Relaxed surfaces of In2Rh2O7 (Fd-3m)

Miller indices refer to the conventional cell with roughly a = 9.9 Å. A slab's termination, or an adsorbate's site, needn't be the most stable one. Unless it was free, the lattice is the bulk crystal's, which may come from another functional.

A (111) slab (8 In, 28 O and 8 Rh atoms, net moment 8 μB), relaxed in r2SCAN with the first 22 atoms held:
44
Lattice="7.0342 0 0 -3.5171 6.0918 0 0 0 24.391" pbc="T T F"
O -0.224 1.902 5.938
O 3.741 1.902 5.938
O 1.759 5.335 5.938
O -1.759 5.076 6.211
Rh 5.276 1.015 6.677
In 1.759 0.97 6.922
In -0.039 4.084 6.922
In 3.556 4.084 6.922
O 1.759 3.046 7.564
O 3.798 0.162 7.773
O 6.753 0.162 7.773
O 5.276 2.721 7.773
O 1.759 0.711 9.222
O -0.264 4.213 9.222
O 3.781 4.213 9.222
Rh 0 0 9.725
Rh 3.517 0 9.725
Rh -1.759 3.046 9.725
In 1.759 3.046 9.725
O -0.264 1.878 10.228
O 3.781 1.878 10.228
O 1.759 5.381 10.228
O -1.759 3.356 11.669
O -3.249 5.937 11.669
O -0.268 5.937 11.669
O 1.759 3.046 11.876
In -0.009 2.025 12.554
In 3.526 2.025 12.554
Rh -1.759 5.076 12.623
In 1.759 5.087 12.554
O 5.276 1.015 13.233
O 1.759 0.741 13.52
O -0.237 4.198 13.52
O 3.754 4.198 13.52
O 0.219 2.157 14.955
O 3.298 2.157 14.955
O 1.759 4.824 14.955
Rh 1.759 0.971 15.413
In 5.276 1.015 15.372
Rh -0.038 4.083 15.413
Rh 3.556 4.083 15.413
O -1.759 3.371 15.929
O -3.236 5.929 15.929
O -0.281 5.929 15.929

A (111) slab (8 In, 28 O and 8 Rh atoms, net moment 8 μB), relaxed in r2SCAN with the first 22 atoms held:
44
Lattice="7.0342 0 0 -3.5171 6.0918 0 0 0 24.391" pbc="T T F"
O -1.759 3.372 5.946
O -3.235 5.929 5.946
O -0.282 5.929 5.946
Rh 1.759 0.97 6.468
In 5.276 1.015 6.465
Rh -0.039 4.084 6.468
Rh 3.556 4.084 6.468
O 0.225 2.16 6.918
O 3.293 2.16 6.918
O 1.759 4.817 6.918
O 1.759 0.744 8.371
O -0.235 4.197 8.371
O 3.752 4.197 8.371
O 5.276 1.015 8.576
In 0 2.031 9.294
In 3.517 2.031 9.294
Rh -1.759 5.076 9.294
In 1.759 5.076 9.294
O 1.759 3.046 10.012
O -1.759 3.35 10.228
O -3.253 5.94 10.228
O -0.264 5.94 10.228
O -0.266 1.877 11.658
O 3.783 1.877 11.658
O 1.759 5.383 11.658
Rh 3.527 0.006 12.161
Rh 7.024 0.006 12.161
In 1.759 3.046 12.164
Rh 5.276 3.034 12.161
O 1.759 0.719 12.64
O -0.256 4.209 12.64
O 3.773 4.209 12.64
O 3.798 0.162 14.111
O 6.754 0.162 14.111
O 5.276 2.722 14.111
O 1.759 3.046 14.324
In 1.759 0.969 14.956
In -0.04 4.085 14.956
In 3.558 4.085 14.956
Rh 5.276 1.015 15.21
O -1.759 5.076 15.668
O -0.223 1.902 15.945
O 3.74 1.902 15.945
O 1.759 5.334 15.945

A (111) slab with O added as an adsorbate (8 In, 29 O and 8 Rh atoms, net moment 10 μB), relaxed in r2SCAN with the first 22 atoms held:
45
Lattice="7.0342 0 0 -3.5171 6.0918 0 0 0 24.391" pbc="T T F"
O -0.224 1.902 5.938
O 3.741 1.902 5.938
O 1.759 5.335 5.938
O -1.759 5.076 6.211
Rh 5.276 1.015 6.677
In 1.759 0.97 6.922
In -0.039 4.084 6.922
In 3.556 4.084 6.922
O 1.759 3.046 7.564
O 3.798 0.162 7.773
O 6.753 0.162 7.773
O 5.276 2.721 7.773
O 1.759 0.711 9.222
O -0.264 4.213 9.222
O 3.781 4.213 9.222
Rh 0 0 9.725
Rh 3.517 0 9.725
Rh -1.759 3.046 9.725
In 1.759 3.046 9.725
O -0.264 1.878 10.228
O 3.781 1.878 10.228
O 1.759 5.381 10.228
O -1.759 3.384 11.62
O -3.245 5.937 11.661
O -0.272 5.937 11.661
O 1.759 3.033 11.873
In 1.759 5.082 12.548
In 0.045 1.969 12.617
In 3.472 1.969 12.617
Rh -1.759 5.07 12.586
O 5.276 1.024 13.233
O -0.251 4.166 13.482
O 3.768 4.166 13.482
O 1.759 0.693 13.578
O 1.759 4.812 14.866
O 0.197 2.184 14.953
O 3.32 2.184 14.953
In 5.276 0.986 15.398
Rh -0.041 4.126 15.369
Rh 3.558 4.126 15.369
Rh 1.759 1.071 15.58
O -1.759 3.474 15.875
O -3.308 5.96 15.966
O -0.21 5.96 15.966
O 1.759 1.827 17.172

A (111) slab with O added as an adsorbate (8 In, 29 O and 8 Rh atoms, net moment 8 μB), relaxed in r2SCAN with the first 22 atoms held:
45
Lattice="7.0342 0 0 -3.5171 6.0918 0 0 0 24.391" pbc="T T F"
O -1.759 3.372 5.946
O -3.235 5.929 5.946
O -0.282 5.929 5.946
Rh 1.759 0.97 6.468
In 5.276 1.015 6.465
Rh -0.039 4.084 6.468
Rh 3.556 4.084 6.468
O 0.225 2.16 6.918
O 3.293 2.16 6.918
O 1.759 4.817 6.918
O 1.759 0.744 8.371
O -0.235 4.197 8.371
O 3.752 4.197 8.371
O 5.276 1.015 8.576
In 0 2.031 9.294
In 3.517 2.031 9.294
Rh -1.759 5.076 9.294
In 1.759 5.076 9.294
O 1.759 3.046 10.012
O -1.759 3.35 10.228
O -3.253 5.94 10.228
O -0.264 5.94 10.228
O 3.803 1.865 11.626
O -0.27 1.895 11.666
O 1.741 5.38 11.665
Rh 7.022 0.007 12.129
In 1.75 3.05 12.131
Rh 3.51 0.018 12.189
Rh 5.256 3.042 12.19
O 1.747 0.732 12.606
O 3.755 4.213 12.604
O -0.351 4.263 12.693
O 6.746 0.168 14.029
O 3.751 0.314 14.165
O 5.113 2.682 14.161
O 1.695 3.084 14.188
In 1.671 1.001 14.925
In 3.486 4.145 14.925
In -0.014 4.078 15.052
Rh 5.358 0.969 15.186
O -1.762 5.078 15.6
O -0.106 1.92 15.879
O 1.809 5.227 15.884
O 3.099 2.272 16.217
O 4.223 1.624 16.592

A (111) slab with O2H added as an adsorbate (1 H, 8 In, 30 O and 8 Rh atoms, net moment 9 μB), relaxed in r2SCAN with the first 22 atoms held:
47
Lattice="7.0342 0 0 -3.5171 6.0918 0 0 0 24.391" pbc="T T F"
O -0.224 1.902 5.938
O 3.741 1.902 5.938
O 1.759 5.335 5.938
O -1.759 5.076 6.211
Rh 5.276 1.015 6.677
In 1.759 0.97 6.922
In -0.039 4.084 6.922
In 3.556 4.084 6.922
O 1.759 3.046 7.564
O 3.798 0.162 7.773
O 6.753 0.162 7.773
O 5.276 2.721 7.773
O 1.759 0.711 9.222
O -0.264 4.213 9.222
O 3.781 4.213 9.222
Rh 0 0 9.725
Rh 3.517 0 9.725
Rh -1.759 3.046 9.725
In 1.759 3.046 9.725
O -0.264 1.878 10.228
O 3.781 1.878 10.228
O 1.759 5.381 10.228
O -1.748 3.356 11.671
O -3.246 5.923 11.654
O -0.274 5.934 11.655
O 1.751 3.053 11.884
In 0.002 2.007 12.563
In 3.504 2.01 12.579
Rh -1.756 5.087 12.611
In 1.734 5.083 12.565
O 5.275 1.007 13.241
O 1.759 0.72 13.535
O 3.782 4.215 13.525
O -0.261 4.297 13.569
O 0.234 2.2 14.866
O 3.304 2.188 14.907
O 1.788 4.802 14.953
In 5.243 0.988 15.383
Rh 3.581 4.09 15.412
Rh 1.734 1.086 15.48
Rh 0.017 4.066 15.46
O -1.747 3.356 15.935
O -3.262 6.002 15.913
O -0.253 5.954 15.941
O 1.813 2.156 17.183
O 0.753 3.161 17.321
H 0.018 2.643 17.685

A (111) slab with O2H added as an adsorbate (1 H, 8 In, 30 O and 8 Rh atoms, net moment 9 μB), relaxed in r2SCAN with the first 22 atoms held:
47
Lattice="7.0342 0 0 -3.5171 6.0918 0 0 0 24.391" pbc="T T F"
O -0.224 1.902 5.938
O 3.741 1.902 5.938
O 1.759 5.335 5.938
O -1.759 5.076 6.211
Rh 5.276 1.015 6.677
In 1.759 0.97 6.922
In -0.039 4.084 6.922
In 3.556 4.084 6.922
O 1.759 3.046 7.564
O 3.798 0.162 7.773
O 6.753 0.162 7.773
O 5.276 2.721 7.773
O 1.759 0.711 9.222
O -0.264 4.213 9.222
O 3.781 4.213 9.222
Rh 0 0 9.725
Rh 3.517 0 9.725
Rh -1.759 3.046 9.725
In 1.759 3.046 9.725
O -0.264 1.878 10.228
O 3.781 1.878 10.228
O 1.759 5.381 10.228
O -1.769 3.368 11.649
O -3.238 5.95 11.667
O -0.266 5.933 11.664
O 1.75 3.032 11.884
In -0.029 2.047 12.561
In 3.504 1.999 12.562
Rh -1.756 5.071 12.609
In 1.72 5.075 12.583
O 5.267 1.022 13.246
O 3.758 4.195 13.502
O 1.844 0.667 13.571
O -0.276 4.207 13.55
O 0.265 2.148 14.862
O 1.775 4.815 14.901
O 3.287 2.183 14.976
In 5.249 1.011 15.393
Rh 3.565 4.093 15.391
Rh 1.761 1.014 15.458
Rh 0.041 4.001 15.486
O -1.721 3.301 15.91
O -3.251 5.929 15.878
O -0.257 5.938 15.966
O 0.971 3.563 17.187
O 1.19 2.1 17.331
H 1.882 2.121 18.007
